Relaxed surfaces of CdTe (F-43m)

Miller indices refer to the conventional cell with roughly a = 6.6 Å. A slab's termination, or an adsorbate's site, needn't be the most stable one. Unless it was free, the lattice is the bulk crystal's, which may come from another functional.

A (110) slab (7 Cd and 7 Te atoms), relaxed in r2SCAN:
14
Lattice="4.637 0 0 0 6.5577 0 0 0 28.2909" pbc="T T F"
Te 2.318 1.702 6.982
Cd 0 0.401 7.785
Cd 2.318 3.157 9.388
Te 0 4.814 9.554
Te 2.318 1.577 11.794
Cd 0 6.482 11.861
Cd 2.318 3.177 14.145
Te 0 4.824 14.145
Cd 0 6.482 16.43
Te 2.318 1.577 16.497
Te 0 4.814 18.737
Cd 2.318 3.157 18.903
Cd 0 0.401 20.506
Te 2.318 1.702 21.309

A (100) slab (10 Cd and 10 Te atoms), relaxed in r2SCAN:
20
Lattice="6.5577 0 0 0 6.5577 0 0 0 30.7741" pbc="T T F"
Cd 0 0 8.675
Te 1.865 1.861 8.766
Te 4.693 4.696 8.766
Cd 0 3.279 10.445
Cd 3.279 0 10.454
Te 4.944 1.619 12.11
Te 1.614 4.939 12.11
Cd 3.279 3.279 13.709
Cd 0 0 13.787
Te 1.666 1.639 15.387
Te 4.891 4.918 15.387
Cd 0 3.279 16.987
Cd 3.279 0 17.065
Te 4.944 1.66 18.664
Te 1.614 4.898 18.664
Cd 0 0 20.329
Cd 3.279 3.279 20.32
Te 1.865 1.417 22.008
Te 4.693 5.14 22.008
Cd 0 3.279 22.099

A (331) slab (10 Cd and 10 Te atoms), relaxed in r2SCAN with the first 8 atoms held:
20
Lattice="4.637 0 0 2.3185 10.106 0 0 0 28.296" pbc="T T F"
Te 2.318 2.659 11.703
Cd 4.637 1.064 12.079
Te 4.637 6.383 13.208
Cd 2.318 4.787 13.584
Te 0 0 14.712
Cd 4.637 8.51 15.088
Te 2.318 3.723 16.217
Cd 4.637 2.128 16.593
Te 2.318 1.632 7.092
Cd 4.637 0.588 8.145
Te 4.637 5.34 8.482
Cd 2.318 3.81 8.924
Cd 4.637 7.286 10.395
Te 2.318 8.955 10.353
Te 4.637 7.323 17.72
Cd 2.318 5.721 18.202
Cd 4.637 9.728 18.966
Te 4.637 1.098 19.375
Cd 4.637 3.653 20.514
Te 2.318 5.06 20.977

A (211) slab (24 Cd and 24 Te atoms), relaxed in r2SCAN with the first 20 atoms held:
48
Lattice="9.2739 0 0 0 11.3582 0 0 0 30.4429" pbc="T T F"
Te 0 4.733 12.544
Te 4.637 4.733 12.544
Cd 0 7.572 12.544
Cd 4.637 7.572 12.544
Te 2.318 0.947 13.883
Te 6.955 0.947 13.883
Cd 2.318 3.786 13.883
Cd 6.955 3.786 13.883
Cd 0 0 15.221
Cd 4.637 0 15.221
Te 0 8.519 15.221
Te 4.637 8.519 15.221
Te 2.318 4.733 16.56
Te 6.955 4.733 16.56
Cd 2.318 7.572 16.56
Cd 6.955 7.572 16.56
Te 0 0.947 17.899
Te 4.637 0.947 17.899
Cd 0 3.786 17.899
Cd 4.637 3.786 17.899
Te 0 8.272 7.018
Te 2.377 4.543 8.314
Te 6.897 4.543 8.314
Cd 0 10.52 8.402
Cd 1.854 7.141 8.87
Cd 7.42 7.141 8.87
Te 4.637 0.886 9.545
Cd 0 4.003 9.717
Cd 4.637 3.728 9.864
Te 0 1.108 10.186
Cd 2.547 0.143 11.191
Cd 6.727 0.143 11.191
Te 2.321 8.589 11.206
Te 6.953 8.589 11.206
Te 2.427 8.54 19.227
Te 6.847 8.54 19.227
Cd 2.303 0.055 19.336
Cd 6.971 0.055 19.336
Cd 0 7.446 19.925
Te 4.637 4.85 20.541
Te 0 4.728 20.629
Cd 4.637 7.754 20.988
Cd 2.426 3.35 21.257
Cd 6.848 3.35 21.257
Te 2.122 0.786 22.046
Te 7.152 0.786 22.046
Cd 4.637 11.021 22.576
Te 4.637 8.492 23.557
